Relaxed structures: Ibam SiS2(010) on P42/nmc ZrO2(001)

2 cells of SiS2(010) on 5 of ZrO2(001), with [10-1] along [120]; the film is strained by +2.9% and +1.9% in the plane and −3.0% along its normal. The learned potential PET-MAD placed the film on the substrate, for up to three pairs of terminations. DFT then relaxed up to 6 Å on each side of the interface, with the rest of the substrate held and the rest of the film rigid, and the same atoms of each slab alone.

The interface (70 O, 32 S, 16 Si and 35 Zr atoms), relaxed in r2SCAN+rVV10:
153
Lattice="3.5958 7.1917 0 -7.1917 3.5958 0 0 0 50.4" pbc="T T F"
O -5.412 3.603 6.871
O -1.817 3.603 6.871
O 1.779 3.603 6.871
O -1.817 7.199 6.871
O 1.779 7.199 6.871
Zr -1.815 1.804 7.818
Zr -5.41 5.4 7.818
Zr -1.815 5.4 7.818
Zr 1.781 5.4 7.818
Zr -1.815 8.995 7.818
O -3.612 1.808 8.756
O -0.016 1.808 8.756
O -3.612 5.404 8.756
O -0.016 5.404 8.756
O -3.612 9 8.756
O -5.41 3.605 9.488
O -1.815 3.605 9.488
O 1.781 3.605 9.488
O -1.815 7.201 9.488
O 1.781 7.201 9.488
Zr -3.615 3.597 10.458
Zr -0.019 3.597 10.458
Zr -3.615 7.193 10.458
Zr -0.019 7.193 10.458
Zr 3.577 7.193 10.458
O -0.006 1.799 11.463
O -3.602 5.395 11.463
O -0.006 5.395 11.463
O -3.602 8.991 11.463
O -0.006 8.991 11.463
O -5.395 3.596 12.068
O -1.799 3.596 12.068
O 1.796 3.596 12.068
O -1.8 7.192 12.068
O 1.796 7.192 12.068
Zr -1.798 1.798 13.077
Zr -5.394 5.394 13.077
Zr -1.798 5.394 13.077
Zr 1.798 5.394 13.077
Zr -1.798 8.99 13.077
O -3.596 1.798 14.118
O 0 1.798 14.118
O -3.596 5.394 14.118
O 0 5.394 14.118
O -3.596 8.99 14.118
O -5.394 3.596 14.637
O -1.798 3.596 14.637
O 1.798 3.596 14.637
O -1.798 7.192 14.637
O 1.798 7.192 14.637
Zr 0 0 15.678
Zr -3.596 3.596 15.678
Zr 0 3.596 15.678
Zr -3.596 7.192 15.678
Zr 0 7.192 15.678
O -3.596 1.798 16.719
O 0 1.798 16.719
O -3.596 5.394 16.719
O 0 5.394 16.719
O -3.596 8.99 16.719
O -5.394 3.596 17.238
O -1.798 3.596 17.238
O 1.798 3.596 17.238
O -1.798 7.192 17.238
O 1.798 7.192 17.238
Zr -1.798 1.798 18.279
Zr -5.394 5.394 18.279
Zr -1.798 5.394 18.279
Zr 1.798 5.394 18.279
Zr -1.798 8.99 18.279
O -3.596 1.806 19.292
O 0 1.805 19.291
O -3.596 5.401 19.292
O 0 5.404 19.297
O -3.596 8.999 19.293
O -5.395 3.606 19.89
O -1.8 3.608 19.889
O 1.795 3.608 19.89
O -1.8 7.202 19.891
O 1.796 7.201 19.892
Zr 0 0.013 20.894
Zr -3.596 3.617 20.893
Zr -0.003 3.616 20.896
Zr -3.599 7.207 20.893
Zr -0.002 7.201 20.896
O -3.603 1.813 21.868
O -0.02 1.815 21.863
O -3.619 5.413 21.864
O -0.01 5.408 21.879
O -3.602 9.001 21.871
O -5.411 3.615 22.598
O -1.81 3.625 22.595
O 1.779 3.616 22.604
O -1.791 7.2 22.603
O 1.788 7.197 22.604
Zr -1.806 1.816 23.519
Zr -5.404 5.413 23.537
Zr 1.808 5.406 23.55
Zr -1.785 9.005 23.527
Zr -1.791 5.411 23.55
O -0.03 1.806 24.46
O -3.59 1.861 24.474
O -3.612 5.426 24.458
O 0.007 5.402 24.496
O -3.571 8.963 24.471
S 2.651 6.752 27.126
S 1.217 2.534 27.203
S -0.785 7.935 27.315
S -2.573 4.754 27.4
Si 0.115 1.033 28.281
Si -4.338 5.439 28.405
Si 0.998 7.352 28.352
Si -1.656 6.362 28.471
S -1.571 1.707 29.43
S -5.417 3.896 29.434
S 0.12 5.776 29.519
S -3.403 7 29.544
S 0.953 3.034 31.908
S -2.485 4.356 31.906
S 2.909 6.154 31.906
S -0.845 8.427 31.908
Si -3.462 2.795 33.005
Si -0.767 3.697 33.004
Si 1.932 4.593 33.005
Si -2.565 9.09 33.004
S -1.741 2.135 34.099
S -5.179 3.455 34.105
S 0.215 5.253 34.105
S -3.539 7.529 34.099
S 1.111 2.558 36.509
S -2.643 4.832 36.512
S 2.751 6.629 36.512
S -0.687 7.952 36.509
Si 0.134 0.997 37.609
Si -4.363 5.495 37.608
Si -1.664 6.391 37.609
Si 1.031 7.293 37.608
S -1.583 1.657 38.709
S -5.337 3.933 38.703
S 0.057 5.731 38.703
S -3.381 7.051 38.709
S 0.954 3.05 41.206
S -2.472 4.34 41.208
S 2.922 6.138 41.208
S -0.844 8.444 41.206
Si -3.455 2.794 42.325
Si -0.76 3.693 42.324
Si 1.939 4.592 42.325
Si -2.558 9.087 42.324
S -1.746 2.163 43.455
S -5.163 3.423 43.459
S 0.23 5.221 43.459
S -3.544 7.557 43.455

The strained slab of Ibam SiS2(010) alone (32 S and 16 Si atoms), relaxed in r2SCAN+rVV10:
48
Lattice="3.5958 7.1917 0 -7.1917 3.5958 0 0 0 30.24" pbc="T T F"
S 1.156 2.533 6.974
S -2.618 4.865 6.974
S 2.776 6.663 6.975
S -0.642 7.928 6.974
Si 0.168 1.002 8.106
Si -4.328 5.497 8.106
Si -1.63 6.396 8.105
Si 1.066 7.296 8.106
S -1.545 1.648 9.223
S -5.31 3.954 9.224
S 0.083 5.753 9.225
S -3.343 7.042 9.222
S 0.991 3.039 11.716
S -2.447 4.361 11.713
S 2.947 6.159 11.713
S -0.807 8.432 11.716
Si -3.424 2.8 12.813
Si -0.729 3.702 12.812
Si 1.97 4.598 12.813
Si -2.527 9.095 12.812
S -1.703 2.14 13.907
S -5.141 3.461 13.913
S 0.253 5.258 13.913
S -3.501 7.534 13.907
S 1.149 2.563 16.317
S -2.605 4.837 16.32
S 2.789 6.635 16.32
S -0.649 7.957 16.317
Si 0.172 1.002 17.416
Si -4.325 5.5 17.416
Si -1.626 6.396 17.416
Si 1.069 7.298 17.416
S -1.545 1.663 18.516
S -5.299 3.938 18.511
S 0.095 5.736 18.511
S -3.343 7.056 18.516
S 0.992 3.055 21.014
S -2.434 4.346 21.016
S 2.96 6.143 21.016
S -0.806 8.449 21.014
Si -3.417 2.799 22.132
Si -0.722 3.699 22.131
Si 1.977 4.597 22.132
Si -2.519 9.092 22.131
S -1.708 2.168 23.262
S -5.125 3.428 23.266
S 0.269 5.226 23.266
S -3.506 7.562 23.262
